Relaxed point defects in KNbS2 (P63/mmc)

Each is one defect in a periodic cell, named by the atoms that it adds and removes. Nearby atoms may have rearranged, and its site needn't be the most stable one. Unless it was free, the lattice is the bulk crystal's, which may come from another functional.

S in place of one Nb atom (K18Nb17S37, charge -5), relaxed in r2SCAN:
72
Lattice="10.4339 0 0 5.217 9.0361 0 0 0 15.3328" pbc="T T T"
K 8.801 8.921 0.131
K 12.102 8.946 0.095
S 3.477 2.002 2.305
S 6.949 2.001 2.299
S 10.427 2.001 2.291
S 5.21 4.991 2.291
S 8.682 5.01 2.3
S 12.178 5.008 2.306
S 6.899 8.038 2.29
S 13.95 8.038 2.297
S 10.443 7.971 2.353
Nb 1.73 1.006 3.831
Nb 5.222 0.99 3.834
Nb 8.705 1.01 3.831
Nb 3.484 4.006 3.835
Nb 6.948 4.005 3.831
Nb 10.439 4.009 3.833
Nb 5.217 7.003 3.831
Nb 8.645 7.025 3.827
Nb 12.223 7.012 3.839
S 10.421 7.969 5.316
S 3.474 2 5.365
S 6.951 2.003 5.363
S 10.429 2.001 5.369
S 5.213 4.992 5.375
S 8.681 5.015 5.359
S 12.176 5.006 5.369
S 6.906 8.036 5.369
S 13.955 8.037 5.369
K 12.08 8.929 7.542
K 8.774 8.943 7.57
K 8.703 3.058 7.746
K 10.428 6.011 7.737
K 6.939 6.058 7.713
K 13.929 6.056 7.718
K 5.221 2.965 7.786
K 12.16 3.049 7.76
K 10.436 0.164 8.007
S 2.121 1.03 9.809
S 8.284 1.027 9.764
S 5.212 0.956 9.937
S 12.162 7.048 9.942
S 10.425 4.048 9.965
S 3.473 4.066 9.97
S 6.956 4.076 9.97
S 5.215 7.031 9.962
S 8.697 7.048 9.956
Nb 3.629 2.029 11.499
Nb 6.789 2.04 11.486
Nb 5.205 5.031 11.494
Nb 8.709 5.081 11.501
Nb 12.143 5.086 11.499
Nb 10.432 8.011 11.498
Nb 7.051 8.149 11.518
Nb 13.797 8.148 11.502
S 10.433 0.645 11.567
S 5.227 0.96 13.049
S 10.431 4.049 13.04
S 3.475 4.066 13.019
S 6.951 4.069 13.017
S 5.207 7 13.052
S 8.709 7.041 13.054
S 12.163 7.049 13.054
S 2.189 1.023 13.246
S 8.283 1.047 13.183
K 10.433 0.175 14.953
K 5.205 2.964 15.208
K 8.696 3.056 15.242
K 12.165 3.056 15.251
K 10.441 6.01 15.274
K 13.921 6.049 15.291
K 6.944 6.051 15.284

S in place of one Nb atom (K18Nb17S37, charge -2, atomic moments summing to 0.8 μB), relaxed in r2SCAN:
72
Lattice="10.4339 0 0 5.217 9.0361 0 0 0 15.3328" pbc="T T T"
K 8.885 8.916 0.161
S 3.47 2.005 2.315
S 6.951 1.995 2.289
S 10.424 2.006 2.301
S 5.204 4.999 2.298
S 8.69 5 2.275
S 12.18 5.013 2.326
S 6.92 8.03 2.292
S 10.489 7.989 2.343
S 13.92 8.024 2.311
Nb 1.732 1.001 3.835
Nb 5.214 0.994 3.836
Nb 8.697 1.002 3.835
Nb 6.952 4.004 3.819
Nb 10.432 4.012 3.835
Nb 5.214 7.011 3.835
Nb 8.668 7.012 3.804
Nb 3.476 4.003 3.85
Nb 12.194 7.01 3.866
S 8.676 5.015 5.342
S 10.37 7.989 5.331
S 3.469 1.995 5.383
S 6.952 2.006 5.355
S 10.431 2.005 5.369
S 5.217 4.998 5.371
S 12.166 4.999 5.394
S 6.932 8.024 5.36
S 13.936 8.03 5.378
K 11.987 8.918 7.513
K 5.253 2.982 7.743
K 8.698 3.063 7.714
K 3.496 6.043 7.731
K 6.951 6.035 7.684
K 10.377 6.029 7.707
K 8.634 9.019 7.681
K 10.381 0.087 7.814
K 12.148 3.027 7.784
S 8.256 0.967 9.656
S 12.124 7.022 9.921
S 5.124 0.985 9.961
S 3.479 4.03 9.983
S 6.957 4.08 9.975
S 10.412 4.078 9.968
S 5.268 7.056 9.967
S 8.663 7.061 10.008
S 1.839 1.016 10.06
Nb 6.855 2.016 11.419
Nb 13.827 8.101 11.373
S 10.462 0.886 11.455
Nb 5.21 5.045 11.498
Nb 8.719 5.064 11.51
Nb 12.149 5.062 11.494
Nb 10.431 8.026 11.501
Nb 3.557 2.022 11.582
Nb 7.044 8.102 11.622
S 8.604 1.012 12.942
S 5.302 0.99 13.039
S 6.954 4.034 13.015
S 3.477 4.082 13.03
S 10.45 4.077 13.032
S 5.174 7.068 13.027
S 12.207 7.072 12.994
S 8.746 7.017 13.071
S 2.167 0.948 13.353
K 10.474 0.085 15.198
K 8.712 3.022 15.209
K 5.175 2.987 15.26
K 12.163 3.055 15.283
K 6.94 6.048 15.27
K 10.495 6.029 15.292
K 13.916 6.04 15.311
K 12.231 9.025 15.316

S in place of one Nb atom (K18Nb17S37, charge -4, atomic moments summing to 0.7 μB), loosely relaxed in r2SCAN:
72
Lattice="10.4339 0 0 5.217 9.0361 0 0 0 15.3328" pbc="T T T"
K 8.797 8.925 0.116
K 12.108 8.949 0.087
S 3.476 2.003 2.302
S 6.948 2.002 2.298
S 10.427 2 2.291
S 5.21 4.992 2.292
S 8.684 5.01 2.3
S 12.177 5.01 2.306
S 6.905 8.037 2.291
S 10.44 7.979 2.347
S 13.948 8.035 2.297
Nb 1.731 1.005 3.83
Nb 5.218 0.992 3.834
Nb 8.701 1.006 3.831
Nb 3.479 4.005 3.835
Nb 6.95 4.004 3.831
Nb 10.436 4.009 3.833
Nb 5.217 7.006 3.831
Nb 8.654 7.021 3.828
Nb 12.211 7.015 3.838
S 10.421 7.978 5.321
S 3.473 2.001 5.366
S 6.951 2.003 5.364
S 10.428 2 5.369
S 5.213 4.993 5.373
S 8.682 5.014 5.36
S 12.175 5.008 5.37
S 6.911 8.035 5.367
S 13.951 8.034 5.368
K 8.769 8.948 7.581
K 12.085 8.933 7.554
K 8.702 3.056 7.75
K 10.427 6.018 7.733
K 3.498 6.055 7.723
K 6.936 6.058 7.719
K 5.221 2.968 7.786
K 12.158 3.046 7.764
K 10.435 0.159 7.997
S 2.114 1.028 9.827
S 8.298 1.025 9.777
S 5.218 0.951 9.937
S 12.161 7.049 9.94
S 3.47 4.064 9.972
S 6.957 4.074 9.973
S 10.423 4.055 9.962
S 5.215 7.036 9.967
S 8.697 7.048 9.956
Nb 3.626 2.015 11.498
Nb 6.799 2.029 11.486
Nb 5.206 5.033 11.495
Nb 8.714 5.084 11.501
Nb 12.13 5.089 11.498
Nb 10.432 8.011 11.497
Nb 7.053 8.144 11.52
Nb 13.798 8.139 11.502
S 10.432 0.645 11.59
S 5.229 0.956 13.045
S 3.471 4.063 13.013
S 6.953 4.067 13.014
S 10.43 4.054 13.043
S 5.208 6.999 13.052
S 8.711 7.04 13.054
S 12.161 7.051 13.054
S 2.187 1.026 13.227
S 8.287 1.046 13.17
K 10.435 0.177 14.949
K 5.206 2.967 15.205
K 8.694 3.056 15.239
K 12.163 3.056 15.248
K 10.442 6.014 15.277
K 13.923 6.046 15.285
K 6.944 6.051 15.282

One K vacancy (K37Nb38S76, charge -1), relaxed in r2SCAN:
151
Lattice="12.1729 9.0361 0 -1.739 15.0601 0 3.478 0 15.3328" pbc="T T T"
K 1.651 2.861 0
K 8.869 9.037 0
K 10.52 11.899 -0.001
K 6.979 12.032 0.004
K 8.706 15.04 0.003
K 1.566 15.059 0
K 5.194 15.061 0.001
K 3.453 18.06 0.003
K 6.97 18.092 0.002
K 10.437 18.101 0.004
S 1.734 4.993 2.294
S 5.223 5.022 2.294
S -0.002 8.024 2.296
S 3.477 8.031 2.288
S 6.981 8.042 2.294
S 10.471 8.052 2.34
S 5.213 11.047 2.294
S 8.705 11.037 2.317
S 12.171 10.999 2.339
S 1.717 11.059 2.293
S 10.438 14.027 2.298
S -0.04 14.077 2.338
S 3.453 14.066 2.295
S 6.952 14.054 2.299
S 1.729 17.062 2.315
S 5.218 17.072 2.298
S 8.698 17.064 2.3
S 6.978 20.096 2.297
S 10.433 20.089 2.317
Nb 3.48 4.016 3.832
Nb 1.738 7.019 3.821
Nb 5.222 7.034 3.82
Nb 8.709 7.036 3.84
Nb -0.004 10.035 3.834
Nb 3.468 10.043 3.82
Nb 6.953 10.042 3.834
Nb 8.69 13.048 3.837
Nb 12.171 13.032 3.841
Nb 1.719 13.06 3.837
Nb 5.206 13.055 3.825
Nb 3.475 16.068 3.834
Nb 6.954 16.063 3.829
Nb 10.434 16.052 3.828
Nb 5.223 19.082 3.825
Nb 8.696 19.073 3.837
Nb 1.734 1.002 3.865
Nb 10.434 10.036 3.866
Nb 10.432 22.088 3.866
S 3.478 8.034 5.35
S 3.488 2.017 5.373
S 1.741 5.021 5.36
S 5.224 5.029 5.355
S 6.956 8.034 5.361
S 10.43 8.028 5.397
S 1.737 11.042 5.359
S 5.209 11.046 5.355
S 8.684 11.047 5.378
S 12.172 11.046 5.397
S 0.002 14.053 5.394
S 3.475 14.057 5.358
S 6.949 14.055 5.36
S 10.434 14.051 5.365
S 5.22 17.074 5.359
S 8.697 17.059 5.362
S 12.176 17.058 5.358
S 6.958 20.08 5.363
S 10.434 20.064 5.377
K 1.742 3.021 7.665
K 5.221 3.025 7.659
K 3.478 6.035 7.658
K 6.957 6.027 7.666
K 1.74 9.038 7.662
K 5.22 9.04 7.662
K 8.693 9.035 7.676
K 12.169 9.032 7.676
K 3.482 12.048 7.655
K 6.956 12.048 7.666
K 10.43 12.048 7.676
K 1.743 15.064 7.656
K 5.219 15.061 7.656
K 8.693 15.056 7.67
K 12.172 15.058 7.669
K 6.955 18.069 7.666
K 10.434 18.061 7.673
K 8.691 21.071 7.673
K 12.17 21.075 7.666
S 13.911 10.043 9.938
S 1.74 13.05 9.935
S 3.482 16.069 9.935
S 3.478 4.032 9.954
S 6.954 4.016 9.969
S 1.736 7.038 9.973
S 5.215 7.037 9.969
S 8.691 7.022 9.973
S 3.478 10.045 9.966
S 6.963 10.041 9.972
S 10.437 10.039 9.973
S 5.228 13.049 9.954
S 8.703 13.05 9.977
S 12.175 13.054 9.973
S 6.956 16.063 9.971
S 10.434 16.062 9.982
S 8.689 19.067 9.976
S 12.171 19.076 9.972
S 10.424 22.079 9.958
Nb 3.481 2.008 11.466
Nb 5.216 5.023 11.495
Nb 8.689 5.014 11.506
Nb 3.478 8.044 11.503
Nb 6.958 8.033 11.502
Nb 10.437 8.028 11.498
Nb 5.222 11.048 11.495
Nb 8.706 11.041 11.507
Nb 12.193 11.036 11.495
Nb 1.741 11.064 11.491
Nb 3.478 14.059 11.465
Nb 6.959 14.054 11.498
Nb 10.444 14.053 11.512
Nb 13.916 14.061 11.498
Nb 5.203 17.06 11.492
Nb 8.69 17.062 11.511
Nb 12.174 17.077 11.51
Nb 10.432 20.08 11.499
Nb 12.178 23.094 11.467
S 3.479 4.007 13.015
S 6.934 4 13.035
S 5.214 7.033 13.031
S 8.694 7.025 13.034
S 12.183 7.034 13.017
S 6.96 10.042 13.033
S 10.46 10.03 13.037
S 13.952 10.019 12.994
S 3.475 10.069 13.033
S 8.7 13.049 13.037
S 12.195 13.037 13.039
S 1.74 13.097 12.992
S 5.207 13.059 13.014
S 3.441 16.044 12.991
S 6.931 16.055 13.037
S 10.435 16.065 13.043
S 13.914 16.072 13.036
S 8.689 19.074 13.038
S 12.178 19.103 13.038
K 3.475 5.996 15.328
K 6.942 6.003 15.329
K 10.459 6.036 15.328
K 8.718 9.035 15.33
K 5.206 9.056 15.329
K 6.933 12.064 15.327
K 3.391 12.198 15.331
K 12.26 21.235 15.331
